Relaxed point defects in Ca2Sc3RuSn2 (P4/mmm)

Each is one defect in a periodic cell, named by the atoms that it adds and removes. Nearby atoms may have rearranged, and its site needn't be the most stable one. Unless it was free, the lattice is the bulk crystal's, which may come from another functional.

One interstitial N atom (Ca16NRu8Sc24Sn16, net moment 1 μB), relaxed in r2SCAN with the lattice free:
65
Lattice="-4.5918 -4.5918 0 0 -9.1835 0 0 22.9588 38.6742" pbc="T T T"
Sc -2.306 -9.197 0.011
Sc -0.01 -6.902 0.011
Sc -2.306 -4.606 0.011
Sc -0.01 -2.31 0.011
Sn -0.01 -4.606 2.036
Sn -0.01 -0.014 2.036
Ca -2.306 -6.902 2.821
Ca -2.306 -2.31 2.821
Ca -0.01 -4.606 5.32
Ca -0.01 -0.014 5.32
Sn -2.306 -6.902 6.145
Sn -2.306 -2.31 6.143
Sc -2.306 -4.605 8.15
Sc -0.011 -2.31 8.15
Sc -2.306 -0.015 8.15
Sc -0.009 2.282 8.15
Ru -2.306 -2.31 9.684
Ru -0.01 -0.014 9.684
Ru -2.306 2.282 9.68
Ru -0.01 4.578 9.684
Sc -2.306 -4.608 11.217
Sc -0.008 -2.31 11.217
Sc -2.306 -0.012 11.217
Sc -0.012 2.282 11.217
Sn -2.306 -2.31 13.223
Sn -2.306 2.282 13.233
Ca -0.01 -0.014 14.04
Ca -0.01 4.578 14.04
Ca -2.306 6.874 16.516
Ca -2.306 2.282 16.619
Sn -0.01 4.578 17.311
Sn -0.01 9.17 17.311
Sc -2.306 0.128 19.35
Sc -4.46 2.282 19.35
N -2.306 2.282 19.35
Sc -0.152 2.282 19.35
Sc -2.306 4.436 19.35
Sn -0.01 4.578 21.388
Sn -0.01 9.17 21.388
Ca -2.306 2.282 22.081
Ca -2.306 6.874 22.182
Ca -0.01 9.17 24.658
Ca -0.01 13.761 24.658
Sn -2.306 6.874 25.476
Sn -2.306 11.465 25.465
Sc -2.306 9.172 27.48
Sc -0.012 11.465 27.48
Sc -2.306 13.759 27.48
Sc -0.008 16.057 27.48
Ru -2.306 6.874 29.014
Ru -0.01 9.17 29.014
Ru -2.306 11.465 29.017
Ru -0.01 13.761 29.014
Sc -2.306 9.169 30.547
Sc -0.01 11.465 30.547
Sc -2.306 13.762 30.547
Sc -0.011 16.057 30.547
Sn -2.306 11.465 32.552
Sn -2.306 16.057 32.553
Ca -0.01 13.761 33.377
Ca -0.01 18.353 33.377
Ca -2.306 11.465 35.876
Ca -2.306 16.057 35.877
Sn -0.01 13.761 36.66
Sn -0.01 18.353 36.66
